Relaxed point defects in Cu2CdGeSeS3 (Cm)

Each is one defect in a periodic cell, named by the atoms that it adds and removes. Nearby atoms may have rearranged, and its site needn't be the most stable one. Unless it was free, the lattice is the bulk crystal's, which may come from another functional.

One interstitial Pd atom (Cd6Cu12Ge6PdS18Se6, charge +2), loosely relaxed in r2SCAN:
49
Lattice="3.8793 -7.861 -5.3175 3.9934 -7.861 5.3078 -7.8726 -7.861 0.0097" pbc="T T T"
S -2.043 -13.474 -4.315
S 1.928 -9.674 -4.064
Cd -1.905 -15.658 -2.95
Ge -2.053 -11.647 -2.975
Cd 1.999 -11.847 -2.72
Ge 1.905 -7.85 -2.723
S -3.773 -11.697 -1.479
S 0.132 -15.741 -1.402
Se 3.786 -15.662 -1.258
Se -0.298 -11.798 -1.329
S 4.064 -11.708 -1.277
S 0.15 -7.908 -1.305
Se 3.847 -7.798 -1.258
Se -0.171 -3.943 -1.288
Se -0.225 -19.649 -1.224
Se -4.033 -7.913 -1.18
Pd -2.241 -13.457 -0.954
Cu -0.021 -21.772 -0.06
Cu 4.068 -17.758 -0.056
Cu -0.061 -6.032 -0.079
Cu 0.013 -17.543 -0.042
Cu 3.941 -13.59 -0.001
Cu -3.883 -10.026 0.02
Cu -0.021 -9.793 -0.022
Cu -3.891 -5.801 -0.016
Cu 3.978 -9.874 0.081
Cu -0.016 -1.937 0.07
Cu -0.007 -14.133 0.166
Cu -4.071 -14.135 0.63
S 2.027 -17.733 0.992
S 5.906 -13.99 1.124
S 1.95 -13.562 1.145
S -5.893 -10.044 1.149
S 1.943 -10.02 1.131
S -1.927 -17.505 1.194
S -1.956 -9.639 1.194
S -1.974 -6.07 1.173
S 1.794 -5.715 1.243
S -1.944 -13.967 1.458
Cd 2.074 -15.703 2.536
Cd 5.922 -11.859 2.476
Ge 1.959 -11.78 2.551
Cd 2.052 -7.919 2.571
Ge -1.925 -7.844 2.567
Ge 1.925 -3.905 2.605
Ge -1.931 -15.857 2.723
Cd -1.892 -11.678 2.699
S 0.251 -11.782 4.006
S -3.741 -15.814 4.053

One interstitial Pd atom (Cd6Cu12Ge6PdS18Se6, charge +4), relaxed in r2SCAN:
49
Lattice="3.8793 -7.861 -5.3175 3.9934 -7.861 5.3078 -7.8726 -7.861 0.0097" pbc="T T T"
S 1.864 -9.426 -4.295
S -2.061 -13.614 -4.169
Cd 2.06 -11.606 -3.286
Cd -2 -15.743 -2.782
Ge -2.014 -11.863 -2.772
Cd -1.963 -8.005 -2.731
Ge 1.914 -7.815 -2.698
Se -0.202 -19.641 -1.257
S 0.084 -15.748 -1.318
Se 3.742 -15.691 -1.252
S -3.733 -11.806 -1.29
S 4.037 -11.787 -1.308
Se -4.116 -7.869 -1.254
S 0.122 -7.853 -1.313
Se -0.117 -11.713 -1.23
Se 3.765 -7.864 -1.233
Se -0.174 -3.904 -1.213
Pd 1.98 -13.019 -1.079
Cu 3.871 -17.794 -0.051
Cu -0.03 -21.697 -0.028
Cu -0.04 -17.585 0.003
Cu -0.109 -13.908 0.021
Cu -3.93 -13.652 0.011
Cu -3.95 -9.935 0.004
Cu 3.902 -9.949 -0.005
Cu 0.009 -6.008 0.002
Cu -3.973 -5.833 0.006
Cu 0.045 -1.821 0.005
Cu 4.038 -13.712 0.15
Cu -0.007 -9.667 0.057
S 1.938 -17.932 1.144
S -1.994 -6.115 1.095
S -2.013 -17.495 1.16
S -2.006 -13.939 1.205
S 5.953 -13.87 1.239
S -5.91 -10.02 1.163
S 1.955 -10.005 1.195
S -2.002 -9.639 1.179
S 1.959 -5.725 1.15
S 1.916 -13.597 1.305
Ge 1.968 -3.954 2.545
Cd -1.852 -19.572 2.623
Ge -1.987 -15.747 2.585
Cd -1.904 -11.774 2.571
Ge 1.948 -11.746 2.639
Ge -2.005 -7.84 2.583
Cd 2.046 -7.85 2.564
S -3.738 -15.698 3.994
S 0.176 -11.806 4.031

One interstitial Pd atom (Cd6Cu12Ge6PdS18Se6), loosely relaxed in r2SCAN:
49
Lattice="3.8793 -7.861 -5.3175 3.9934 -7.861 5.3078 -7.8726 -7.861 0.0097" pbc="T T T"
S -2.214 -13.543 -4.387
S 1.916 -9.606 -4.161
Cd -2.007 -15.676 -2.864
Ge -2.033 -11.763 -2.766
Ge 1.893 -7.824 -2.765
Pd -0.357 -13.401 -2.75
Cd 1.931 -11.715 -2.712
S 4.077 -11.782 -1.362
Se -0.183 -19.63 -1.319
S 0.155 -15.748 -1.319
Se 3.777 -15.703 -1.275
S -3.792 -11.775 -1.338
Se -4.109 -7.861 -1.296
S 0.132 -7.784 -1.349
Se 3.761 -7.821 -1.295
Se -0.175 -3.895 -1.284
Se -0.164 -11.525 -1.038
Cu -0.207 -21.776 -0.176
Cu 0.027 -13.806 -0.085
Cu 3.992 -9.92 -0.06
Cu -3.944 -5.766 -0.07
Cu 3.967 -17.781 -0.01
Cu 0.027 -17.607 0.019
Cu -3.91 -13.618 -0.007
Cu 3.907 -13.624 -0.027
Cu -3.904 -9.932 -0.006
Cu 0.04 -5.945 -0.017
Cu 0.017 -1.848 0.001
Cu 0.088 -9.42 0.196
S 1.984 -17.853 1.13
S -1.959 -17.493 1.134
S -1.952 -13.942 1.12
S 5.844 -13.912 1.136
S -5.894 -9.99 1.13
S -1.945 -6.083 1.139
S 1.973 -5.668 1.135
S 1.957 -13.544 1.156
S 2.05 -9.963 1.165
S -1.967 -9.611 1.169
Cd -1.884 -19.632 2.538
Ge -1.975 -15.712 2.528
Cd 2.04 -15.713 2.503
Cd -1.887 -11.801 2.501
Ge 1.961 -11.761 2.546
Cd 2.029 -7.805 2.517
Ge 1.947 -3.894 2.53
Ge -1.961 -7.852 2.571
S -3.75 -15.77 3.927
S 0.198 -11.752 3.954

One interstitial Pd atom (Cd6Cu12Ge6PdS18Se6, charge +1, atomic moments summing to 0.9 μB), loosely relaxed in r2SCAN:
49
Lattice="3.8793 -7.861 -5.3175 3.9934 -7.861 5.3078 -7.8726 -7.861 0.0097" pbc="T T T"
S -2.049 -13.473 -4.316
S 1.908 -9.651 -4.109
Cd -1.908 -15.633 -2.915
Ge -2.048 -11.673 -2.923
Cd 2 -11.821 -2.763
Ge 1.883 -7.846 -2.743
S -3.802 -11.643 -1.472
S 0.14 -15.729 -1.381
Se 3.781 -15.661 -1.274
Se -0.23 -11.738 -1.326
S 4.056 -11.723 -1.3
S 0.135 -7.868 -1.317
Se 3.805 -7.811 -1.294
Se -0.177 -3.925 -1.287
Se -0.221 -19.637 -1.24
Se -4.055 -7.869 -1.216
Pd -2.232 -13.436 -0.999
Cu -0.021 -21.764 -0.065
Cu 4.015 -17.753 -0.05
Cu -0.065 -6.005 -0.056
Cu 0.003 -17.543 -0.022
Cu 3.947 -13.594 -0.007
Cu -3.895 -9.95 0.021
Cu 3.966 -9.877 0.024
Cu 0.009 -9.724 0.001
Cu -3.905 -5.767 -0.043
Cu 0.039 -14.016 0.101
Cu -0.005 -1.918 0.061
Cu -4.078 -14.104 0.566
S 2.004 -17.752 1.023
S 5.9 -13.971 1.119
S 1.966 -9.987 1.135
S -1.956 -17.496 1.171
S 1.965 -13.537 1.151
S -5.889 -10.002 1.156
S -1.956 -9.63 1.179
S -1.992 -6.07 1.156
S 1.807 -5.678 1.224
S -1.949 -13.961 1.404
Cd 2.055 -15.697 2.521
Ge 1.961 -11.752 2.545
Cd 5.929 -11.838 2.475
Cd 2.059 -7.874 2.553
Ge -1.943 -7.841 2.56
Ge 1.926 -3.875 2.596
Ge -1.951 -15.832 2.687
Cd -1.903 -11.695 2.653
S -3.747 -15.803 4.038
S 0.235 -11.76 3.983

One interstitial Pd atom (Cd6Cu12Ge6PdS18Se6, charge +3, atomic moments summing to 0.9 μB), relaxed in r2SCAN:
49
Lattice="3.8793 -7.861 -5.3175 3.9934 -7.861 5.3078 -7.8726 -7.861 0.0097" pbc="T T T"
S 1.865 -9.433 -4.296
S -2.061 -13.599 -4.157
Cd 2.048 -11.62 -3.282
Cd -1.992 -15.742 -2.781
Ge -2.03 -11.837 -2.764
Cd -1.955 -8.007 -2.708
Ge 1.913 -7.825 -2.694
Se -0.209 -19.639 -1.262
S 0.094 -15.749 -1.318
Se 3.745 -15.693 -1.255
S -3.75 -11.803 -1.291
S 4.048 -11.802 -1.311
Se -4.124 -7.86 -1.25
S 0.135 -7.856 -1.301
Se -0.141 -11.719 -1.242
Se 3.766 -7.874 -1.235
Se -0.182 -3.898 -1.212
Pd 1.995 -13.013 -1.068
Cu -0.02 -21.696 -0.023
Cu 3.87 -17.795 -0.049
Cu -0.042 -17.588 0.006
Cu -0.095 -13.9 0.014
Cu -3.926 -13.654 0.01
Cu 3.908 -9.962 -0.005
Cu -3.941 -9.931 0
Cu 0.019 -6 0.001
Cu -3.979 -5.814 0.003
Cu 0.044 -1.807 0.003
Cu -0.018 -9.681 0.057
Cu 4.043 -13.732 0.178
S 1.931 -17.917 1.139
S -1.993 -6.122 1.075
S 1.964 -5.726 1.148
S -2.01 -17.499 1.163
S -1.997 -13.933 1.194
S 5.965 -13.877 1.249
S -5.909 -10.023 1.157
S 1.953 -10.017 1.183
S -2.007 -9.628 1.185
S 1.924 -13.612 1.323
Ge 1.96 -3.957 2.54
Cd -1.869 -19.575 2.628
Ge -1.983 -15.74 2.575
Cd -1.915 -11.771 2.563
Ge 1.947 -11.751 2.636
Cd 2.042 -7.859 2.551
Ge -2.004 -7.824 2.583
S -3.737 -15.691 3.983
S 0.169 -11.8 4.02
